Relaxed structures from a DFT study of SiBrCl adsorbed on Si-terminated hexagonal MoSi2(10-11)

They can include metastable forms and reference structures, such as a clean host or a free molecule. Learned potentials proposed many of the starting structures, and made any amorphous part.

A slab (BrClMo18Si43), relaxed in rev-vdW-DF2 with the first 27 atoms held:
63
Lattice="10.3614 0 0 -1.1248 10.3002 0 0 0 22.5" pbc="T T F"
Si 4.466 0.665 6
Si 9.451 2.389 6.018
Si 7.545 4.098 6
Si 2.169 5.822 6.018
Si 0.262 7.532 6
Si 5.248 9.255 6.018
Si 1.502 1.751 6.596
Si 4.58 5.184 6.596
Si 7.659 8.617 6.596
Si 7.383 1.099 7.139
Mo 5.476 2.832 7.148
Si 0.1 4.532 7.139
Mo 8.555 6.265 7.148
Si 3.179 7.965 7.139
Mo 1.273 9.699 7.148
Mo 9.818 0.487 7.717
Mo 2.536 3.92 7.717
Mo 5.614 7.354 7.717
Si 3.408 1.566 8.296
Mo 8.417 3.292 8.287
Si 6.487 4.999 8.296
Mo 1.134 6.726 8.287
Si -0.796 8.433 8.296
Mo 4.213 10.159 8.287
Si 0.491 2.657 8.839
Si 3.57 6.09 8.839
Si 6.649 9.524 8.839
Si 1.382 0.385 9.362
Si 6.359 2.103 9.425
Si 4.466 3.805 9.372
Si 9.449 5.535 9.418
Si 7.551 7.236 9.372
Si 2.163 8.961 9.42
Si 8.765 1.472 10.081
Si 1.486 4.909 10.078
Si 4.562 8.346 10.058
Mo 2.343 2.558 10.473
Mo 5.421 5.995 10.483
Mo 8.526 9.413 10.515
Si 4.267 0.839 10.601
Si 7.34 4.255 10.571
Si 0.057 7.715 10.637
Mo 6.697 0.19 11.147
Mo 2.496 7.059 11.134
Mo 9.774 3.622 11.173
Mo 5.254 3.061 11.61
Mo 8.311 6.445 11.602
Mo 1.092 9.954 11.651
Si 0.303 1.28 11.845
Si 6.424 8.137 11.845
Si 3.389 4.724 11.851
Si 7.641 2.423 12.242
Si 0.366 5.804 12.213
Si 3.498 9.23 12.213
Si 8.678 0.086 12.798
Si 3.225 1.806 12.837
Si 1.484 3.47 12.825
Si 6.274 5.163 12.826
Si 4.533 6.897 12.858
Si 8.842 8.412 13.016
Si 0.511 9.309 13.993
Br 1.445 7.581 15.152
Cl 1.155 0.338 15.529

A slab (BrClMo18Si43), relaxed in rev-vdW-DF2 with the first 27 atoms held:
63
Lattice="10.3614 0 0 -1.1248 10.3002 0 0 0 22.5" pbc="T T F"
Si 4.466 0.665 6
Si 9.451 2.389 6.018
Si 7.545 4.098 6
Si 2.169 5.822 6.018
Si 0.262 7.532 6
Si 5.248 9.255 6.018
Si 1.502 1.751 6.596
Si 4.58 5.184 6.596
Si 7.659 8.617 6.596
Si 7.383 1.099 7.139
Mo 5.476 2.832 7.148
Si 0.1 4.532 7.139
Mo 8.555 6.265 7.148
Si 3.179 7.965 7.139
Mo 1.273 9.699 7.148
Mo 9.818 0.487 7.717
Mo 2.536 3.92 7.717
Mo 5.614 7.354 7.717
Si 3.408 1.566 8.296
Mo 8.417 3.292 8.287
Si 6.487 4.999 8.296
Mo 1.134 6.726 8.287
Si -0.796 8.433 8.296
Mo 4.213 10.159 8.287
Si 0.491 2.657 8.839
Si 3.57 6.09 8.839
Si 6.649 9.524 8.839
Si 1.407 0.355 9.346
Si 6.363 2.105 9.417
Si 4.476 3.803 9.36
Si 9.417 5.553 9.432
Si 7.542 7.236 9.397
Si 2.169 8.958 9.412
Si 1.456 4.912 10.039
Si 8.74 1.492 10.097
Si 4.568 8.329 10.063
Mo 2.328 2.558 10.508
Mo 5.452 5.965 10.517
Mo 8.506 9.445 10.478
Si 4.277 0.813 10.56
Si 0.074 7.694 10.595
Si 7.35 4.255 10.668
Mo 9.802 3.631 11.118
Mo 2.514 7.064 11.139
Mo 6.718 0.163 11.164
Mo 5.203 3.028 11.608
Mo 1.084 9.892 11.594
Si 0.365 1.205 11.686
Mo 8.414 6.527 11.661
Si 3.297 4.711 11.76
Si 6.431 8.101 11.809
Si 0.467 5.825 12.234
Si 3.475 9.293 12.237
Si 7.5 2.324 12.292
Si 3.209 1.692 12.822
Si 4.46 6.974 12.833
Si -0.934 8.66 12.821
Si 1.465 3.474 12.884
Si 7.579 10.247 12.864
Si 5.571 4.957 13.021
Si 9.528 2.322 13.444
Br 7.598 5.611 14.107
Cl 9.586 2.564 15.509

A slab (BrClMo18Si43), relaxed in rev-vdW-DF2 with the first 27 atoms held:
63
Lattice="10.3614 0 0 -1.1248 10.3002 0 0 0 22.5" pbc="T T F"
Si 4.466 0.665 6
Si 9.451 2.389 6.018
Si 7.545 4.098 6
Si 2.169 5.822 6.018
Si 0.262 7.532 6
Si 5.248 9.255 6.018
Si 1.502 1.751 6.596
Si 4.58 5.184 6.596
Si 7.659 8.617 6.596
Si 7.383 1.099 7.139
Mo 5.476 2.832 7.148
Si 0.1 4.532 7.139
Mo 8.555 6.265 7.148
Si 3.179 7.965 7.139
Mo 1.273 9.699 7.148
Mo 9.818 0.487 7.717
Mo 2.536 3.92 7.717
Mo 5.614 7.354 7.717
Si 3.408 1.566 8.296
Mo 8.417 3.292 8.287
Si 6.487 4.999 8.296
Mo 1.134 6.726 8.287
Si -0.796 8.433 8.296
Mo 4.213 10.159 8.287
Si 0.491 2.657 8.839
Si 3.57 6.09 8.839
Si 6.649 9.524 8.839
Si 1.383 0.386 9.361
Si 6.359 2.102 9.426
Si 4.467 3.806 9.372
Si 9.449 5.536 9.418
Si 7.551 7.236 9.373
Si 2.163 8.96 9.421
Si 8.764 1.472 10.08
Si 1.485 4.91 10.079
Si 4.562 8.346 10.059
Mo 2.343 2.559 10.471
Mo 5.42 5.995 10.483
Mo 8.527 9.413 10.515
Si 4.266 0.839 10.6
Si 7.34 4.256 10.571
Si 0.057 7.715 10.635
Mo 6.697 0.19 11.148
Mo 2.495 7.059 11.139
Mo 9.774 3.622 11.172
Mo 5.254 3.061 11.609
Mo 8.312 6.446 11.603
Mo 1.088 9.956 11.651
Si 0.301 1.283 11.841
Si 3.389 4.723 11.849
Si 6.425 8.137 11.848
Si 7.642 2.421 12.242
Si 0.368 5.804 12.211
Si 3.496 9.232 12.213
Si 8.679 0.084 12.798
Si 3.227 1.808 12.838
Si 1.484 3.47 12.824
Si 6.275 5.164 12.825
Si 4.535 6.898 12.858
Si 8.859 8.418 13.011
Si 0.526 9.319 14.001
Cl 1.442 7.753 15.06
Br 1.1 0.447 15.662

A slab (BrClMo18Si43), relaxed in rev-vdW-DF2 with the first 27 atoms held:
63
Lattice="10.3614 0 0 -1.1248 10.3002 0 0 0 22.5" pbc="T T F"
Si 4.466 0.665 6
Si 9.451 2.389 6.018
Si 7.545 4.098 6
Si 2.169 5.822 6.018
Si 0.262 7.532 6
Si 5.248 9.255 6.018
Si 1.502 1.751 6.596
Si 4.58 5.184 6.596
Si 7.659 8.617 6.596
Si 7.383 1.099 7.139
Mo 5.476 2.832 7.148
Si 0.1 4.532 7.139
Mo 8.555 6.265 7.148
Si 3.179 7.965 7.139
Mo 1.273 9.699 7.148
Mo 9.818 0.487 7.717
Mo 2.536 3.92 7.717
Mo 5.614 7.354 7.717
Si 3.408 1.566 8.296
Mo 8.417 3.292 8.287
Si 6.487 4.999 8.296
Mo 1.134 6.726 8.287
Si -0.796 8.433 8.296
Mo 4.213 10.159 8.287
Si 0.491 2.657 8.839
Si 3.57 6.09 8.839
Si 6.649 9.524 8.839
Si 1.385 0.374 9.344
Si 6.37 2.103 9.428
Si 4.469 3.807 9.375
Si 9.447 5.524 9.425
Si 7.548 7.24 9.364
Si 2.155 8.963 9.44
Si 8.779 1.477 10.077
Si 1.501 4.911 10.1
Si 4.562 8.35 10.087
Mo 2.35 2.541 10.465
Mo 5.387 5.995 10.502
Mo 8.544 9.418 10.489
Si 4.291 0.848 10.564
Si 7.348 4.271 10.57
Si 0.04 7.644 10.575
Mo 6.745 0.197 11.189
Mo 9.792 3.618 11.17
Mo 2.462 7.076 11.267
Mo 5.259 3.048 11.608
Mo 8.309 6.474 11.577
Mo 1.087 9.942 11.614
Si 0.323 1.295 11.818
Si 6.433 8.113 11.846
Si 3.38 4.708 11.883
Si 7.662 2.455 12.236
Si 3.559 9.362 12.23
Si 0.268 5.736 12.442
Si 8.838 0.068 12.846
Si 3.228 1.76 12.829
Si 1.496 3.424 12.81
Si 6.318 5.143 12.825
Si 4.584 6.89 12.913
Si 9.18 8.479 12.865
Si 1.438 8.194 13.306
Br 0.183 5.654 14.805
Cl 2.115 8.494 15.247

A slab (BrClMo18Si43), relaxed in rev-vdW-DF2 with the first 27 atoms held:
63
Lattice="10.3614 0 0 -1.1248 10.3002 0 0 0 22.5" pbc="T T F"
Si 4.466 0.665 6
Si 9.451 2.389 6.018
Si 7.545 4.098 6
Si 2.169 5.822 6.018
Si 0.262 7.532 6
Si 5.248 9.255 6.018
Si 1.502 1.751 6.596
Si 4.58 5.184 6.596
Si 7.659 8.617 6.596
Si 7.383 1.099 7.139
Mo 5.476 2.832 7.148
Si 0.1 4.532 7.139
Mo 8.555 6.265 7.148
Si 3.179 7.965 7.139
Mo 1.273 9.699 7.148
Mo 9.818 0.487 7.717
Mo 2.536 3.92 7.717
Mo 5.614 7.354 7.717
Si 3.408 1.566 8.296
Mo 8.417 3.292 8.287
Si 6.487 4.999 8.296
Mo 1.134 6.726 8.287
Si -0.796 8.433 8.296
Mo 4.213 10.159 8.287
Si 0.491 2.657 8.839
Si 3.57 6.09 8.839
Si 6.649 9.524 8.839
Si 1.385 0.376 9.373
Si 6.355 2.087 9.423
Si 4.465 3.806 9.381
Si 9.45 5.541 9.426
Si 7.545 7.236 9.38
Si 2.161 8.987 9.419
Si 8.771 1.471 10.08
Si 1.488 4.908 10.081
Si 4.556 8.345 10.075
Mo 2.336 2.558 10.477
Si 7.368 4.249 10.51
Mo 8.496 9.422 10.477
Si 4.275 0.835 10.586
Mo 5.421 5.978 10.563
Si 0.059 7.712 10.579
Mo 2.457 7.081 11.135
Mo 6.71 0.181 11.211
Mo 9.789 3.616 11.173
Mo 5.263 3.029 11.608
Mo 8.351 6.468 11.617
Mo 1.055 9.926 11.605
Si 0.317 1.277 11.836
Si 6.468 8.124 11.807
Si 3.384 4.711 11.85
Si 7.656 2.438 12.226
Si 0.393 5.848 12.226
Si 3.427 9.291 12.267
Si 3.215 1.736 12.822
Si 1.508 3.465 12.832
Si 6.57 4.959 12.802
Si 4.387 7.025 12.762
Si 9.409 8.596 12.819
Si 7.639 10.284 12.826
Si 5.378 5.951 14.591
Cl 4.208 4.722 15.768
Br 6.475 7.352 15.943
